Relaxed surfaces of Bi3ReOs2O11 (Pnnn)

Miller indices refer to the conventional cell with roughly a = 9.4 Å, b = 9.4 Å, c = 9.4 Å. A slab's termination, or an adsorbate's site, needn't be the most stable one. Unless it was free, the lattice is the bulk crystal's, which may come from another functional.

A (100) slab (24 Bi, 88 O, 16 Os and 8 Re atoms), relaxed in r2SCAN with the first 74 atoms held:
136
Lattice="9.3431 0 0 0.0052 9.3866 0 0 0 33.8952" pbc="T T F"
O 7.065 0.955 11.945
O 6.952 3.738 11.945
Bi 0 0 12.265
Bi 4.674 4.693 12.265
O 2.396 5.648 12.586
O 2.283 8.432 12.586
O 2.337 2.347 13.07
O 8.984 2.296 13.243
O 5.033 2.397 13.243
Re 7.009 2.347 13.363
Bi 8.243 5.788 13.372
Bi 5.779 8.292 13.372
O 6.052 6.085 13.646
O 7.97 7.995 13.646
O 0.952 0.34 14.533
O 3.722 4.354 14.533
O 7.004 0.798 14.598
Os 1.096 2.346 14.608
Os 3.579 2.347 14.608
O 7.014 3.896 14.598
Os 2.339 5.792 14.604
O 0.804 7.042 14.609
O 3.875 7.038 14.609
Os 2.341 8.288 14.604
O 3.719 0.337 14.679
O 0.955 4.356 14.679
O 7.968 6.083 15.565
O 6.055 7.997 15.565
Re 7.009 2.347 15.849
Bi 5.774 5.794 15.843
Bi 8.248 8.286 15.843
O 5.025 2.294 15.967
O 8.992 2.399 15.967
O 2.337 2.347 16.148
O 2.278 5.647 16.625
O 2.401 8.433 16.625
Bi 4.672 0 16.948
Bi 0.003 4.693 16.948
O 6.947 0.954 17.27
O 7.07 3.739 17.27
O 7.011 7.04 17.747
O 0.356 6.987 17.928
O 4.323 7.093 17.928
Re 2.34 7.04 18.046
Bi 1.1 1.1 18.052
Bi 3.574 3.593 18.052
O 3.294 1.39 18.33
O 1.381 3.303 18.33
O 8.393 5.031 19.217
O 5.629 9.049 19.217
Os 7.007 1.098 19.291
O 5.473 2.349 19.286
O 8.544 2.344 19.286
Os 7.01 3.595 19.291
O 2.335 5.491 19.298
Os 5.77 7.039 19.287
Os 8.253 7.041 19.287
O 2.345 8.589 19.298
O 5.626 5.033 19.362
O 8.396 9.047 19.362
O 1.378 1.392 20.249
O 3.296 3.301 20.249
Bi 3.569 1.095 20.523
Bi 1.105 3.599 20.523
Re 2.34 7.04 20.533
O 4.315 6.989 20.652
O 0.364 7.091 20.652
O 7.011 7.04 20.825
O 7.065 0.955 21.309
O 6.952 3.738 21.309
Bi 0 0 21.63
Bi 4.674 4.693 21.63
O 2.396 5.648 21.951
O 2.283 8.432 21.951
O 2.242 5.597 7.431
Bi 9.169 4.878 7.716
O 7.395 3.584 7.988
O 7.052 7.111 8.376
O 1.184 3.368 8.574
Bi 3.425 3.701 8.61
O 4.209 7.027 8.629
O 0.424 7.055 8.602
O 3.024 1.496 8.664
Bi 0.792 1.197 8.786
Re 2.381 6.878 8.787
O 5.473 2.392 9.641
O 8.441 5.107 9.797
Os 5.767 7.098 9.841
O 5.643 9.109 9.803
Os 7.03 3.657 9.864
O 5.662 5.074 9.936
Os 8.245 7.158 9.898
O 2.335 8.579 9.87
Os 6.93 1.17 10.024
O 2.293 5.428 9.989
O 8.515 2.374 10.105
O 8.4 9.139 10.061
Bi 3.664 0.921 10.633
O 1.367 1.396 10.828
O 3.28 3.288 10.765
Re 2.332 7.051 11.21
O 4.311 6.993 11.276
O 0.35 7.148 11.307
Bi 1.228 3.512 11.437
O 6.966 7.097 11.406
O 2.292 2.404 22.489
Bi 5.902 8.206 22.459
O 8.98 2.3 22.619
O 5.018 2.455 22.588
Re 7.001 2.358 22.685
O 6.041 6.089 23.067
O 7.954 7.981 23.13
Bi 8.337 5.614 23.262
O 3.726 4.446 23.835
O 3.846 7.067 23.79
O 6.962 0.734 23.906
Os 2.261 5.864 23.871
O 0.988 0.381 23.959
Os 3.571 2.465 23.997
O 7.004 3.886 24.025
Os 2.361 8.351 24.031
O 3.767 0.414 24.098
Os 1.093 2.405 24.054
O 0.969 4.416 24.092
O 0.804 7.086 24.256
Re 7.05 2.185 25.108
Bi 5.467 5.89 25.109
O 7.698 6.189 25.231
O 8.878 2.334 25.267
O 5.093 2.361 25.294
O 5.858 8.061 25.321
Bi 8.1 8.394 25.285
O 2.377 2.418 25.519
O 2.725 8.279 25.907
Bi 4.495 0.185 26.178
O 6.911 0.903 26.464

A (100) slab (24 Bi, 88 O, 16 Os and 8 Re atoms), relaxed in r2SCAN:
136
Lattice="9.3431 0 0 0.0052 9.3866 0 0 0 33.8952" pbc="T T F"
O 2.225 5.572 7.35
O 2.086 8.391 7.428
Bi 0.192 4.935 7.696
O 7.049 7.044 8.373
Bi 1.199 0.745 8.62
O 0.382 6.866 8.62
Re 2.456 7.075 8.64
O 4.272 7.054 8.619
Bi 3.473 3.792 8.69
O 3.189 1.514 8.753
O 1.288 3.399 8.763
O 8.36 5.012 9.715
O 5.45 2.322 9.939
Os 6.971 3.576 9.909
O 5.636 5.032 9.907
O 2.334 5.513 9.932
Os 5.782 7.042 9.851
Os 8.232 7.056 9.895
O 2.39 8.641 9.938
O 5.721 9.043 9.891
O 8.488 2.375 9.972
O 8.435 9.041 10.03
Os 6.991 1.083 10.06
Bi 3.641 1.068 10.849
O 1.367 1.364 10.808
O 3.249 3.312 10.804
Bi 1.067 3.489 11.106
Re 2.351 7.039 11.198
O 4.314 6.989 11.28
O 0.367 7.105 11.298
O 6.97 7.041 11.423
O 7.14 0.909 11.991
O 6.936 3.826 12.056
Bi 4.673 4.68 12.293
Bi 0.07 9.331 12.259
O 2.383 5.642 12.574
O 2.306 8.418 12.595
O 2.315 2.361 13.062
O 8.978 2.347 13.257
O 5.066 2.39 13.254
Bi 5.767 8.259 13.326
Re 7.026 2.377 13.401
Bi 8.246 5.769 13.366
O 6.041 6.07 13.641
O 7.963 7.984 13.62
O 0.964 0.345 14.542
O 3.734 4.354 14.497
O 7.036 0.796 14.625
Os 3.586 2.336 14.586
Os 1.099 2.357 14.606
O 7.019 3.9 14.649
Os 2.338 5.789 14.589
O 0.808 7.048 14.599
O 3.878 7.035 14.596
Os 2.348 8.291 14.605
O 3.721 0.332 14.68
O 0.953 4.363 14.674
O 7.966 6.09 15.562
O 6.052 7.999 15.553
Bi 8.243 8.301 15.811
Re 7.02 2.34 15.868
Bi 5.776 5.814 15.859
O 5.033 2.275 15.959
O 9 2.396 15.981
O 2.348 2.351 16.132
O 2.284 5.643 16.607
O 2.4 8.419 16.611
Bi 4.681 0.02 16.936
Bi 0.012 4.713 16.96
O 6.953 0.95 17.288
O 7.069 3.726 17.285
O 7.022 7.044 17.763
O 0.364 6.969 17.937
O 4.331 7.089 17.915
Bi 1.102 1.121 18.036
Re 2.351 7.034 18.028
Bi 3.568 3.608 18.085
O 3.292 1.397 18.333
O 1.378 3.306 18.343
O 8.395 5.025 19.216
O 2.35 8.593 19.247
O 5.627 9.056 19.221
Os 7.007 1.095 19.307
O 8.547 2.341 19.3
O 5.476 2.354 19.296
Os 7.017 3.597 19.291
O 2.367 5.489 19.27
Os 8.26 7.029 19.31
Os 5.773 7.05 19.29
O 5.638 5.038 19.354
O 8.408 9.047 19.399
O 1.367 1.376 20.255
O 3.288 3.29 20.276
Bi 3.571 1.076 20.529
Re 2.356 7.07 20.495
Bi 1.093 3.565 20.57
O 4.309 7.04 20.639
O 0.397 7.083 20.641
O 6.989 7.053 20.834
O 7.051 0.949 21.322
O 6.975 3.725 21.301
Bi 4.738 4.638 21.637
Bi 9.347 9.373 21.603
O 2.266 8.519 21.84
O 2.471 5.602 21.905
O 2.295 2.347 22.472
O 8.983 2.296 22.616
O 5.036 2.412 22.597
Re 7.019 2.346 22.698
Bi 5.741 8.182 22.79
Bi 8.315 5.761 23.047
O 6.04 6.057 23.088
O 7.923 8.006 23.092
Os 2.321 5.776 23.836
O 3.76 4.348 23.865
O 3.818 7.068 23.924
O 0.961 0.338 23.989
O 7.002 0.819 23.964
Os 1.107 2.348 24.045
Os 3.557 2.362 24.001
O 7.059 3.947 23.958
O 1.046 4.35 24.005
O 0.781 7.015 23.956
Os 2.302 8.269 23.987
O 3.685 0.318 24.18
O 7.863 6.207 25.143
O 5.962 8.092 25.132
Bi 8.146 8.485 25.206
O 5.05 2.173 25.275
Re 7.124 2.382 25.256
O 8.94 2.36 25.277
Bi 5.872 5.438 25.276
O 2.374 2.35 25.523
Bi 4.861 0.242 26.2
O 6.894 0.879 26.546
O 6.754 3.697 26.468
